Relaxed structures from a DFT study of Ni at the Σ9 (114)[1-10] symmetric tilt grain boundary in bcc W

They can include metastable forms and reference structures, such as a clean host or a free molecule. Learned potentials proposed many of the starting structures, and made any amorphous part.

A slab (NiW135), relaxed in r2SCAN with the first 16 atoms held:
136
Lattice="8.9633 0 0 0 9.507 0 0 0 37.62" pbc="T T F"
W 1.118 1.803 18.178
W 5.6 1.803 18.178
W 3.359 6.556 18.178
W 7.84 6.556 18.178
W 3.359 2.422 19.539
W 7.84 2.422 19.539
W 1.118 7.175 19.539
W 5.6 7.175 19.539
W 1.118 4.515 19.801
W 5.6 4.515 19.801
W 3.359 9.269 19.801
W 7.84 9.269 19.801
W 1.118 1.886 20.932
W 5.6 1.886 20.932
W 3.359 6.64 20.932
W 7.84 6.64 20.932
W 7.831 2.411 6.488
W 1.096 7.057 6.523
W 5.599 7.058 6.523
Ni 3.349 2.496 6.814
W 7.835 4.918 7.146
W 1.135 0.145 7.173
W 5.568 0.147 7.174
W 3.349 5.032 7.154
W 1.057 2.855 7.784
W 5.648 2.857 7.784
W 3.354 7.598 7.796
W 7.834 7.604 7.797
W 3.353 0.702 8.527
W 7.835 0.745 8.498
W 1.117 5.506 8.528
W 5.589 5.506 8.527
W 3.354 3.417 9.289
W 7.836 3.412 9.319
W 1.107 8.174 9.318
W 5.6 8.174 9.317
W 1.112 1.302 10.047
W 5.596 1.302 10.047
W 7.834 6.047 10.063
W 3.354 6.052 10.064
W 1.123 3.922 10.801
W 5.585 3.922 10.801
W 3.354 8.682 10.797
W 7.837 8.682 10.8
W 3.354 1.805 11.523
W 7.835 1.805 11.53
W 1.114 6.558 11.541
W 5.594 6.559 11.541
W 3.355 4.449 12.287
W 7.836 4.449 12.292
W 1.115 9.207 12.286
W 5.594 9.207 12.287
W 1.115 2.344 13.044
W 5.597 2.343 13.043
W 3.355 7.096 13.05
W 7.837 7.099 13.044
W 3.356 0.23 13.774
W 7.838 0.23 13.775
W 1.112 4.981 13.775
W 5.599 4.982 13.776
W 3.356 2.863 14.518
W 7.838 2.86 14.519
W 1.115 7.617 14.524
W 5.597 7.617 14.524
W 1.115 0.739 15.262
W 5.596 0.738 15.262
W 3.356 5.492 15.261
W 7.838 5.491 15.262
W 1.116 3.401 16.03
W 5.597 3.401 16.029
W 3.357 8.156 16.029
W 7.838 8.154 16.029
W 3.357 1.266 16.787
W 7.838 1.266 16.787
W 1.117 6.019 16.786
W 5.597 6.019 16.786
W 3.359 3.977 17.467
W 7.84 3.977 17.465
W 1.118 8.731 17.468
W 5.598 8.731 17.468
W 3.359 4.044 21.601
W 7.84 4.044 21.601
W 1.118 8.797 21.601
W 5.599 8.797 21.601
W 3.358 1.349 22.344
W 7.84 1.349 22.344
W 1.117 6.103 22.344
W 5.599 6.102 22.344
W 1.117 3.485 23.084
W 5.599 3.485 23.084
W 3.358 8.238 23.084
W 7.84 8.238 23.084
W 1.118 0.824 23.851
W 5.6 0.825 23.851
W 3.359 5.578 23.851
W 7.84 5.578 23.851
W 3.358 2.948 24.574
W 7.84 2.948 24.574
W 1.118 7.702 24.574
W 5.599 7.702 24.574
W 3.358 0.308 25.321
W 7.839 0.308 25.321
W 1.117 5.061 25.321
W 5.598 5.061 25.321
W 1.116 2.42 26.072
W 5.598 2.42 26.072
W 3.357 7.173 26.072
W 7.839 7.173 26.072
W 3.357 4.537 26.822
W 7.839 4.537 26.822
W 1.116 9.29 26.822
W 5.598 9.29 26.822
W 3.357 1.912 27.557
W 7.838 1.912 27.557
W 1.116 6.666 27.557
W 5.597 6.665 27.557
W 1.117 4.037 28.291
W 5.598 4.037 28.291
W 3.358 8.79 28.291
W 7.839 8.79 28.291
W 1.116 1.366 29.102
W 5.597 1.366 29.102
W 3.357 6.119 29.102
W 7.838 6.12 29.102
W 3.357 3.467 29.841
W 7.839 3.467 29.841
W 1.116 8.22 29.841
W 5.598 8.22 29.841
W 3.355 0.738 30.454
W 7.836 0.738 30.454
W 1.114 5.492 30.454
W 5.596 5.492 30.454
W 1.114 2.981 31.11
W 5.595 2.981 31.11
W 3.354 7.735 31.11
W 7.836 7.735 31.11

A slab (NiW136), relaxed in r2SCAN with the first 16 atoms held:
137
Lattice="8.9633 0 0 0 9.507 0 0 0 37.62" pbc="T T F"
W 1.118 1.803 18.178
W 5.6 1.803 18.178
W 3.359 6.556 18.178
W 7.84 6.556 18.178
W 3.359 2.422 19.539
W 7.84 2.422 19.539
W 1.118 7.175 19.539
W 5.6 7.175 19.539
W 1.118 4.515 19.801
W 5.6 4.515 19.801
W 3.359 9.269 19.801
W 7.84 9.269 19.801
W 1.118 1.886 20.932
W 5.6 1.886 20.932
W 3.359 6.64 20.932
W 7.84 6.64 20.932
Ni 1.107 4.486 6.03
W 3.308 2.453 6.488
W 7.869 2.454 6.489
W 1.106 7.02 6.488
W 5.585 7.012 6.511
W 5.592 0.114 7.15
W 3.361 4.954 7.113
W 7.823 4.953 7.113
W 1.111 0.094 7.167
W 5.592 2.871 7.747
W 1.113 2.799 7.81
W 3.347 7.596 7.786
W 7.837 7.596 7.786
W 3.364 0.75 8.489
W 7.822 0.751 8.488
W 1.111 5.498 8.544
W 5.592 5.507 8.546
W 3.359 3.417 9.322
W 7.829 3.417 9.322
W 1.112 8.166 9.304
W 5.594 8.177 9.306
W 5.593 1.297 10.043
W 1.112 1.282 10.07
W 3.356 6.047 10.053
W 7.831 6.047 10.054
W 1.112 3.915 10.801
W 5.594 3.917 10.798
W 3.358 8.68 10.794
W 7.831 8.68 10.794
W 3.356 1.8 11.527
W 7.832 1.8 11.526
W 1.112 6.553 11.541
W 5.594 6.556 11.545
W 3.353 4.446 12.295
W 7.836 4.446 12.295
W 1.113 9.199 12.285
W 5.594 9.203 12.283
W 1.114 2.34 13.044
W 5.596 2.34 13.041
W 3.355 7.093 13.043
W 7.836 7.094 13.043
W 3.355 0.225 13.772
W 7.838 0.225 13.772
W 1.115 4.979 13.776
W 5.597 4.979 13.775
W 3.356 2.858 14.519
W 7.837 2.858 14.518
W 1.115 7.613 14.523
W 5.596 7.615 14.523
W 1.115 0.735 15.261
W 5.596 0.735 15.261
W 3.356 5.489 15.263
W 7.837 5.489 15.263
W 1.115 3.398 16.029
W 5.597 3.399 16.028
W 3.357 8.152 16.028
W 7.838 8.152 16.028
W 3.357 1.264 16.787
W 7.838 1.264 16.787
W 1.116 6.017 16.786
W 5.598 6.016 16.786
W 3.358 3.976 17.466
W 7.84 3.976 17.466
W 1.117 8.73 17.467
W 5.599 8.73 17.466
W 3.359 4.044 21.601
W 7.841 4.044 21.601
W 1.118 8.798 21.601
W 5.599 8.797 21.601
W 3.358 1.349 22.344
W 7.839 1.349 22.344
W 1.117 6.103 22.343
W 5.599 6.103 22.344
W 1.117 3.485 23.084
W 5.599 3.485 23.084
W 3.358 8.238 23.084
W 7.839 8.238 23.084
W 1.118 0.825 23.851
W 5.599 0.825 23.851
W 3.359 5.578 23.85
W 7.84 5.578 23.851
W 3.358 2.948 24.574
W 7.84 2.948 24.574
W 1.117 7.702 24.574
W 5.599 7.702 24.574
W 3.358 0.308 25.321
W 7.839 0.308 25.321
W 1.117 5.062 25.321
W 5.598 5.062 25.321
W 1.116 2.42 26.072
W 5.598 2.42 26.072
W 3.357 7.173 26.072
W 7.839 7.173 26.072
W 3.357 4.537 26.822
W 7.839 4.537 26.822
W 1.116 9.29 26.822
W 5.598 9.29 26.822
W 3.357 1.912 27.557
W 7.838 1.912 27.557
W 1.116 6.666 27.557
W 5.597 6.666 27.557
W 1.116 4.037 28.291
W 5.598 4.037 28.291
W 3.357 8.79 28.291
W 7.839 8.79 28.291
W 1.116 1.366 29.102
W 5.597 1.366 29.102
W 3.356 6.12 29.102
W 7.838 6.12 29.102
W 3.357 3.467 29.841
W 7.839 3.467 29.841
W 1.116 8.221 29.841
W 5.598 8.221 29.841
W 3.354 0.738 30.454
W 7.836 0.738 30.454
W 1.114 5.492 30.454
W 5.595 5.492 30.454
W 1.113 2.982 31.11
W 5.595 2.982 31.11
W 3.354 7.735 31.11
W 7.836 7.735 31.11

A slab (NiW136), relaxed in r2SCAN with the first 16 atoms held:
137
Lattice="8.9633 0 0 0 9.507 0 0 0 37.62" pbc="T T F"
W 1.118 1.803 18.178
W 5.6 1.803 18.178
W 3.359 6.556 18.178
W 7.84 6.556 18.178
W 3.359 2.422 19.539
W 7.84 2.422 19.539
W 1.118 7.175 19.539
W 5.6 7.175 19.539
W 1.118 4.515 19.801
W 5.6 4.515 19.801
W 3.359 9.269 19.801
W 7.84 9.269 19.801
W 1.118 1.886 20.932
W 5.6 1.886 20.932
W 3.359 6.64 20.932
W 7.84 6.64 20.932
W 3.348 2.369 6.505
W 7.829 2.369 6.505
W 1.107 7.122 6.505
W 5.588 7.122 6.505
W 1.11 0.128 7.159
W 5.591 0.128 7.159
W 3.351 4.881 7.159
W 7.832 4.881 7.159
W 1.111 2.857 7.775
W 5.593 2.857 7.775
W 3.352 7.611 7.775
W 7.834 7.611 7.775
W 3.352 0.754 8.51
W 7.834 0.754 8.51
W 1.111 5.508 8.51
W 5.593 5.508 8.51
W 3.353 3.424 9.322
W 7.835 3.424 9.322
W 1.113 8.178 9.322
W 5.594 8.178 9.322
W 1.112 1.3 10.056
W 5.593 1.3 10.056
W 3.353 6.054 10.056
W 7.834 6.054 10.057
W 1.113 3.927 10.799
W 5.594 3.927 10.799
W 3.354 8.681 10.799
W 7.835 8.681 10.799
W 3.353 1.804 11.534
W 7.835 1.804 11.534
W 1.112 6.558 11.534
W 5.594 6.558 11.534
W 3.354 4.452 12.29
W 7.836 4.452 12.29
W 1.113 9.206 12.29
W 5.595 9.206 12.29
W 1.114 2.344 13.044
W 5.596 2.344 13.044
W 3.355 7.097 13.044
W 7.837 7.097 13.044
W 3.356 0.229 13.773
W 7.838 0.229 13.773
W 1.115 4.983 13.773
W 5.597 4.983 13.773
W 3.356 2.862 14.521
W 7.837 2.862 14.521
W 1.115 7.616 14.521
W 5.596 7.616 14.521
W 1.115 0.737 15.262
W 5.596 0.737 15.262
W 3.355 5.491 15.262
W 7.837 5.491 15.262
W 1.115 3.4 16.029
W 5.597 3.4 16.029
W 3.356 8.154 16.029
W 7.838 8.154 16.029
W 3.356 1.265 16.787
W 7.838 1.265 16.786
W 1.115 6.018 16.787
W 5.597 6.018 16.786
W 3.358 3.977 17.466
W 7.84 3.977 17.466
W 1.117 8.73 17.467
W 5.599 8.73 17.466
W 3.359 4.044 21.601
W 7.84 4.044 21.602
W 1.118 8.797 21.601
W 5.599 8.797 21.601
W 3.358 1.349 22.343
W 7.84 1.348 22.343
W 1.117 6.102 22.344
W 5.599 6.102 22.345
W 1.117 3.483 23.085
W 5.599 3.483 23.085
W 3.358 8.239 23.085
W 7.84 8.238 23.086
W 3.358 5.578 23.849
W 7.84 5.576 23.849
W 1.118 0.825 23.851
W 5.6 0.825 23.851
W 3.358 2.948 24.574
W 7.84 2.947 24.577
W 1.118 7.702 24.575
W 5.599 7.702 24.575
W 3.357 0.309 25.322
W 7.839 0.309 25.317
W 1.117 5.063 25.324
W 5.599 5.062 25.324
W 1.116 2.419 26.074
W 5.598 2.419 26.074
W 3.357 7.174 26.075
W 7.839 7.174 26.075
W 3.358 4.539 26.818
W 7.839 4.537 26.822
W 1.116 9.289 26.82
W 5.598 9.289 26.82
W 3.357 1.914 27.553
W 7.838 1.906 27.566
W 1.119 6.664 27.558
W 5.595 6.664 27.558
W 1.121 4.038 28.296
W 5.594 4.038 28.296
W 3.357 8.795 28.29
W 7.839 8.774 28.274
W 1.112 1.363 29.102
W 5.601 1.363 29.103
W 3.357 6.123 29.107
W 7.839 6.119 29.101
W 3.356 3.466 29.846
W 7.838 3.487 29.828
W 1.106 8.223 29.838
W 5.609 8.223 29.837
W 7.837 0.715 30.524
W 3.355 0.761 30.454
W 1.123 5.494 30.455
W 5.589 5.493 30.455
W 1.103 2.964 31.129
W 5.607 2.963 31.13
W 7.836 7.742 31.124
W 3.356 7.756 31.105
Ni 7.836 2.431 32.202
